Relaxed structures from a DFT study of gaseous TaOI2; name: diiodooxotantalum

They can include metastable forms and fragments. An ion may have rearranged or come apart. Learned potentials proposed many of the starting structures.

The neutral form of TaOI2 (2 I, 1 O and 1 Ta atoms, doublet), relaxed in ωB97X-D3(BJ):
4
pbc="F F F"
Ta 0.026 -0.113 0.009
O 0.418 -1.763 0.08
I -2.411 0.383 -0.813
I 1.968 1.493 0.723

The cation of TaOI2 (2 I, 1 O and 1 Ta atoms, charge +1, singlet), relaxed in ωB97X-D3(BJ):
4
pbc="F F F"
Ta -0.126 -0.245 0.584
O 0.432 -1.679 -0.077
I -2.075 0.496 -0.864
I 1.769 1.429 0.357

The anion of TaOI2 (2 I, 1 O and 1 Ta atoms, charge -1, triplet), relaxed in ωB97X-D3(BJ):
4
pbc="F F F"
Ta 0.13 -0.08 -0.111
O 1.317 -0.902 -1.061
I 1.039 1.462 1.948
I -2.486 -0.48 -0.776
